Relaxed surfaces of Zr5CN4 (P63/mmc)

Miller indices refer to the conventional cell with roughly a = 3.2 Å, c = 26.9 Å. A slab's termination, or an adsorbate's site, needn't be the most stable one. Unless it was free, the lattice is the bulk crystal's, which may come from another functional.

A (10-12) slab (8 C, 32 N and 40 Zr atoms), relaxed in r2SCAN:
80
Lattice="3.251 0 0 0 27.4294 0 0 0 29.6958" pbc="T T F"
Zr 1.625 19.332 7.775
N 0 17.83 8.189
N 0 20.581 8.729
Zr 1.625 16.489 8.948
N 0 15.012 9.47
Zr 0 24.477 9.624
Zr 1.625 21.62 9.838
Zr 1.625 13.496 10.172
Zr 0 18.886 10.345
C 1.625 25.573 10.614
N 0 1.241 10.695
C 0 11.976 10.664
N 1.625 17.305 10.925
N 0 22.829 11.021
Zr 1.625 10.527 11.405
N 1.625 20.105 11.483
Zr 1.625 2.107 11.575
Zr 0 15.893 11.635
Zr 0 26.81 11.735
N 0 8.924 11.996
N 1.625 14.391 12.123
Zr 1.625 23.977 12.307
Zr 0 21.215 12.625
Zr 1.625 7.557 12.737
N 0 3.264 12.831
Zr 0 12.904 12.864
N 1.625 0.577 13.089
Zr 1.625 18.336 13.064
N 0 6.103 13.31
C 1.625 11.369 13.408
C 0 25.133 13.444
N 0 16.788 13.713
Zr 1.625 4.501 13.876
N 1.625 22.259 13.852
Zr 0 9.948 14.149
N 0 19.535 14.228
Zr 0 1.645 14.322
Zr 1.625 15.319 14.271
Zr 1.625 26.211 14.626
N 1.625 8.355 14.663
N 0 13.872 15.033
Zr 0 23.446 15.069
Zr 0 6.909 15.425
Zr 1.625 20.583 15.374
N 1.625 2.693 15.468
Zr 1.625 12.28 15.547
Zr 0 17.727 15.82
N 0 27.399 15.844
N 1.625 5.439 15.983
C 0 10.859 16.288
C 1.625 24.524 16.252
N 1.625 16.125 16.386
Zr 0 3.892 16.632
N 0 21.651 16.607
Zr 1.625 9.324 16.832
N 1.625 18.964 16.865
Zr 0 14.671 16.959
Zr 1.625 1.013 17.071
Zr 0 25.681 17.389
N 0 7.837 17.572
N 1.625 13.304 17.699
Zr 1.625 22.847 17.961
Zr 1.625 6.335 18.061
Zr 0 20.121 18.121
N 0 2.123 18.213
Zr 0 11.7 18.291
N 1.625 26.828 18.675
N 0 4.923 18.77
C 1.625 10.252 19.032
N 1.625 20.987 19
C 0 24.084 19.082
Zr 1.625 3.342 19.351
Zr 0 8.731 19.523
Zr 0 0.608 19.858
Zr 1.625 25.18 20.071
N 1.625 7.216 20.226
Zr 0 5.738 20.748
N 1.625 1.647 20.966
N 1.625 4.398 21.507
Zr 0 2.896 21.921

A (10-13) slab (8 C, 32 N and 40 Zr atoms), relaxed in r2SCAN with the first 42 atoms held:
80
Lattice="3.251 0 0 1.6255 28.1426 0 0 0 29.348" pbc="T T F"
Zr 3.251 8.734 11.83
N 3.251 15.608 12.025
N 1.625 7.08 12.294
N 1.625 1.396 12.473
Zr 1.625 14.12 12.541
N 1.625 26.825 12.603
N 1.625 21.011 12.741
C 3.251 23.918 12.672
Zr 3.251 5.572 12.803
N 3.251 18.297 12.871
N 3.251 12.613 13.051
N 1.625 4.085 13.319
Zr 1.625 10.959 13.514
Zr 3.251 2.459 13.791
Zr 3.251 27.769 13.884
C 3.251 9.424 14.015
Zr 1.625 24.889 13.962
Zr 1.625 19.221 14.146
Zr 3.251 22.101 14.068
Zr 3.251 16.389 14.239
Zr 1.625 7.889 14.516
N 1.625 14.763 14.711
N 3.251 6.235 14.979
N 3.251 0.551 15.159
Zr 3.251 13.275 15.227
N 3.251 25.98 15.289
N 3.251 20.166 15.427
C 1.625 23.073 15.358
Zr 1.625 4.728 15.489
N 1.625 17.452 15.557
N 1.625 11.768 15.736
N 3.251 3.24 16.005
Zr 3.251 10.114 16.2
Zr 1.625 1.614 16.477
Zr 3.251 24.044 16.647
Zr 1.625 26.924 16.57
C 1.625 8.579 16.701
Zr 3.251 18.376 16.832
Zr 1.625 21.256 16.754
Zr 1.625 15.544 16.924
Zr 3.251 7.044 17.202
N 3.251 13.918 17.397
N 3.251 19.655 7.804
Zr 1.625 20.663 8.595
Zr 3.251 23.607 8.788
Zr 3.251 17.996 9.035
N 1.625 16.396 9.326
C 1.625 24.606 9.87
Zr 3.251 14.987 9.966
N 3.251 21.855 10.013
N 1.625 19.092 10.196
N 3.251 27.672 10.244
N 1.625 13.456 10.352
Zr 3.251 11.853 10.95
Zr 3.251 25.746 11.116
Zr 3.251 0.344 11.194
C 1.625 10.269 11.252
Zr 3.251 20.093 11.434
Zr 1.625 22.886 11.41
Zr 1.625 17.221 11.61
N 1.625 5.462 17.722
N 1.625 19.338 17.687
Zr 1.625 12.386 17.79
N 3.251 27.854 17.854
N 1.625 25.097 18.018
Zr 3.251 3.943 18.132
C 3.251 22.346 18.122
N 3.251 10.928 18.391
N 1.625 2.452 18.681
Zr 1.625 9.259 18.83
Zr 3.251 0.819 19.108
Zr 1.625 23.277 19.225
Zr 3.251 26.174 19.323
C 3.251 7.756 19.446
Zr 1.625 6.18 19.79
N 3.251 4.602 20.358
N 1.625 27.108 20.53
Zr 1.625 3.076 20.733
N 3.251 1.659 21.349
Zr 1.625 0.115 21.606

A (10-17) slab (10 C, 40 N and 50 Zr atoms), relaxed in r2SCAN with the first 33 atoms held:
100
Lattice="3.251 0 0 1.6255 33.3027 0 0 0 26.2277" pbc="T T F"
N 3.251 17.482 11.02
Zr 1.625 19.073 11.024
N 3.251 20.648 11.016
Zr 1.625 22.339 11.093
N 3.251 27.197 11.167
Zr 1.625 32.14 11.303
N 1.625 3.719 11.394
Zr 3.251 25.05 11.919
C 1.625 29.97 12.039
Zr 1.625 1.589 12.159
N 3.251 22.92 12.684
Zr 1.625 27.801 12.775
N 3.251 32.744 12.911
Zr 3.251 4.299 12.985
N 1.625 5.991 13.062
Zr 3.251 7.565 13.054
N 1.625 9.157 13.058
Zr 3.251 10.872 13.153
C 1.625 12.486 13.174
Zr 3.251 14.1 13.195
N 1.625 15.815 13.29
Zr 3.251 17.407 13.294
N 1.625 18.982 13.285
Zr 3.251 20.673 13.363
N 1.625 25.53 13.436
Zr 3.251 30.474 13.573
N 3.251 2.053 13.664
Zr 1.625 23.384 14.189
C 3.251 28.304 14.309
Zr 1.625 33.225 14.428
N 1.625 21.253 14.953
Zr 3.251 26.135 15.044
N 1.625 31.078 15.181
C 1.625 33.059 7.594
Zr 1.625 4.891 7.813
Zr 1.625 31.108 8.32
N 3.251 25.917 8.373
N 1.625 2.925 8.476
N 1.625 9.341 8.481
N 1.625 12.503 8.546
Zr 3.251 7.692 8.566
Zr 3.251 10.918 8.628
C 1.625 15.87 8.585
Zr 1.625 0.541 8.67
Zr 3.251 14.231 8.661
N 1.625 19.182 8.735
N 1.625 22.31 8.709
Zr 3.251 17.464 8.791
Zr 3.251 20.764 8.866
Zr 3.251 23.956 8.957
N 1.625 28.896 9.089
N 3.251 5.363 9.172
Zr 1.625 26.775 9.363
C 3.251 31.631 9.724
Zr 3.251 3.194 9.879
N 1.625 24.559 10.437
Zr 3.251 29.392 10.456
N 3.251 1.113 10.657
Zr 1.625 5.946 10.739
N 3.251 7.643 10.811
Zr 1.625 9.217 10.795
N 3.251 10.85 10.773
Zr 1.625 12.559 10.887
C 3.251 14.162 10.876
Zr 1.625 15.787 10.96
Zr 1.625 2.662 15.212
N 3.251 4.341 15.341
Zr 1.625 5.923 15.313
N 3.251 7.511 15.391
Zr 1.625 9.196 15.401
C 3.251 10.82 15.483
Zr 1.625 12.423 15.464
N 3.251 17.339 15.548
N 3.251 14.134 15.583
Zr 1.625 15.77 15.561
Zr 1.625 19.043 15.618
N 3.251 23.91 15.738
Zr 1.625 28.863 15.84
N 1.625 0.416 15.913
Zr 3.251 21.748 16.478
C 1.625 26.656 16.67
Zr 3.251 31.5 16.967
N 3.251 19.604 17.203
Zr 1.625 24.337 17.27
N 3.251 29.298 17.305
Zr 3.251 1.03 17.373
Zr 3.251 4.221 17.482
N 1.625 2.669 17.62
N 1.625 5.798 17.616
Zr 3.251 7.516 17.588
Zr 3.251 10.758 17.695
Zr 3.251 14.071 17.726
C 1.625 9.115 17.775
N 1.625 12.486 17.808
Zr 3.251 17.314 17.79
N 1.625 15.649 17.869
N 1.625 22.164 17.869
Zr 3.251 27.323 18.002
N 1.625 32.35 17.952
Zr 1.625 20.144 18.557

A (21-30) slab (20 C, 80 N and 100 Zr atoms), relaxed in r2SCAN:
200
Lattice="8.6013 0 0 0 26.8452 0 0 0 28.1243" pbc="T T F"
Zr 2.176 20.134 7.762
N 3.76 18.657 8.019
N 3.76 21.61 8.019
Zr 5.561 17.451 8.379
Zr 5.561 22.816 8.379
N 7.337 16.115 8.673
N 7.337 24.153 8.673
Zr 7.7 20.134 8.769
N 0.823 18.753 8.932
N 0.823 21.515 8.932
Zr 0.604 14.719 9.043
Zr 0.604 25.549 9.043
C 2.43 0.089 9.285
C 2.43 13.333 9.285
Zr 2.586 17.535 9.38
Zr 2.586 22.733 9.38
N 4.446 16.232 9.636
Zr 4.44 20.134 9.628
N 4.446 24.036 9.636
Zr 4.21 1.433 9.777
Zr 4.21 11.99 9.777
N 6.256 18.721 9.958
N 6.256 21.547 9.958
N 6.038 2.846 10.098
N 6.038 10.577 10.098
Zr 6.236 14.878 10.065
Zr 6.236 25.39 10.065
Zr 8.142 17.478 10.204
Zr 8.142 22.79 10.204
C 8.03 13.476 10.271
C 8.03 26.792 10.271
Zr 7.835 4.071 10.547
Zr 7.835 9.352 10.547
N 1.264 16.081 10.62
N 1.264 24.187 10.62
Zr 1.271 1.249 10.753
Zr 1.271 12.174 10.753
Zr 1.369 20.134 10.795
N 1.007 5.283 10.853
N 1.007 8.14 10.853
Zr 3.144 14.759 10.931
Zr 3.144 25.509 10.931
N 3.09 2.659 11.062
Zr 2.613 6.711 11.143
N 3.09 10.763 11.062
N 3.177 18.725 11.073
N 3.177 21.543 11.073
C 4.926 0.041 11.307
C 4.926 13.382 11.307
Zr 4.881 3.972 11.467
Zr 4.881 9.45 11.467
Zr 5.015 17.463 11.453
Zr 5.015 22.804 11.453
Zr 6.782 1.291 11.649
Zr 6.782 12.132 11.649
N 6.817 16.136 11.723
N 6.817 24.132 11.723
N 6.722 5.238 11.802
N 6.722 8.185 11.802
Zr 6.866 20.134 11.767
N 8.531 2.744 12.054
N 8.531 10.678 12.054
Zr 0.038 14.772 12.144
N 0.091 18.714 12.132
N 0.091 21.554 12.132
Zr 0.038 25.496 12.144
Zr 8.471 6.711 12.178
C 1.859 -0.002 12.443
Zr 1.808 3.988 12.408
Zr 1.808 9.434 12.408
C 1.859 13.424 12.443
Zr 1.901 17.402 12.448
Zr 1.901 22.866 12.448
N 3.573 5.314 12.805
N 3.573 8.109 12.805
N 3.726 16.122 12.812
Zr 3.809 20.134 12.836
N 3.726 24.146 12.812
Zr 3.686 1.296 12.867
Zr 3.686 12.126 12.867
Zr 5.425 6.711 13.095
N 5.471 2.758 13.162
N 5.471 10.664 13.162
Zr 5.535 14.725 13.164
N 5.636 18.747 13.206
N 5.636 21.521 13.206
Zr 5.535 25.543 13.164
C 7.359 0.023 13.503
C 7.359 13.399 13.503
Zr 7.471 17.47 13.518
Zr 7.471 22.798 13.518
Zr 7.307 4.027 13.612
Zr 7.307 9.396 13.612
Zr 0.588 1.326 13.901
N 0.529 5.275 13.91
N 0.529 8.147 13.91
Zr 0.588 12.096 13.901
N 0.655 16.147 13.891
Zr 0.743 20.134 13.914
N 0.655 24.121 13.891
N 2.417 2.725 14.233
Zr 2.329 6.711 14.21
N 2.417 10.698 14.233
Zr 2.484 14.749 14.223
N 2.543 18.698 14.214
N 2.543 21.57 14.214
Zr 2.484 25.519 14.223
Zr 4.366 17.449 14.512
Zr 4.366 22.818 14.512
Zr 4.202 4.047 14.606
Zr 4.202 9.375 14.606
C 4.314 13.446 14.621
C 4.314 26.822 14.621
N 6.037 5.324 14.918
N 6.037 8.099 14.918
Zr 6.138 1.302 14.961
Zr 6.138 12.12 14.961
N 6.202 16.181 14.962
Zr 6.249 20.134 15.029
N 6.202 24.087 14.962
N 7.947 2.699 15.312
Zr 7.864 6.711 15.288
N 7.947 10.724 15.312
Zr 7.987 14.719 15.258
N 8.1 18.737 15.319
N 8.1 21.531 15.319
Zr 7.987 25.549 15.258
C 1.213 0.002 15.681
Zr 1.171 3.979 15.677
Zr 1.171 9.443 15.677
C 1.213 13.421 15.681
Zr 1.264 17.411 15.717
Zr 1.264 22.857 15.717
Zr 3.202 20.134 15.946
Zr 3.034 1.349 15.98
N 2.981 5.292 15.993
N 2.981 8.131 15.993
Zr 3.034 12.073 15.98
N 3.142 16.167 16.071
N 3.142 24.101 16.071
N 4.951 18.66 16.322
N 4.951 21.608 16.322
N 4.857 2.713 16.402
Zr 4.807 6.711 16.357
N 4.857 10.71 16.402
Zr 4.891 14.713 16.475
Zr 4.891 25.554 16.475
Zr 6.658 4.041 16.671
Zr 6.658 9.382 16.671
Zr 6.793 17.395 16.658
Zr 6.793 22.873 16.658
C 6.747 13.464 16.818
C 6.747 26.804 16.818
Zr 0.459 20.134 16.982
N 8.496 5.303 17.051
N 8.496 8.12 17.051
N 8.583 16.082 17.063
N 8.583 24.186 17.063
Zr 8.53 1.336 17.193
Zr 8.53 12.087 17.193
Zr 1.703 6.711 17.329
N 2.065 18.705 17.272
N 2.065 21.563 17.272
Zr 1.801 14.671 17.372
Zr 1.801 25.597 17.372
N 1.808 2.659 17.505
N 1.808 10.764 17.505
Zr 3.838 17.494 17.577
Zr 3.838 22.774 17.577
C 3.643 0.053 17.854
Zr 3.531 4.056 17.92
Zr 3.531 9.367 17.92
C 3.643 13.369 17.854
N 5.635 16.268 18.027
N 5.635 24 18.027
Zr 5.437 1.455 18.059
Zr 5.437 11.967 18.059
N 5.417 5.298 18.166
N 5.417 8.124 18.166
Zr 7.463 14.855 18.347
Zr 7.463 25.413 18.347
N 7.227 2.81 18.488
Zr 7.233 6.711 18.496
N 7.227 10.613 18.488
Zr 0.486 4.112 18.744
Zr 0.486 9.311 18.744
C 0.642 13.512 18.839
C 0.642 26.756 18.839
Zr 2.468 1.296 19.082
Zr 2.468 12.127 19.082
N 2.249 5.33 19.192
N 2.249 8.092 19.192
Zr 3.973 6.711 19.355
N 4.336 2.692 19.452
N 4.336 10.73 19.452
Zr 6.112 4.029 19.745
Zr 6.112 9.394 19.745
N 7.913 5.235 20.105
N 7.913 8.188 20.105
Zr 0.896 6.711 20.362
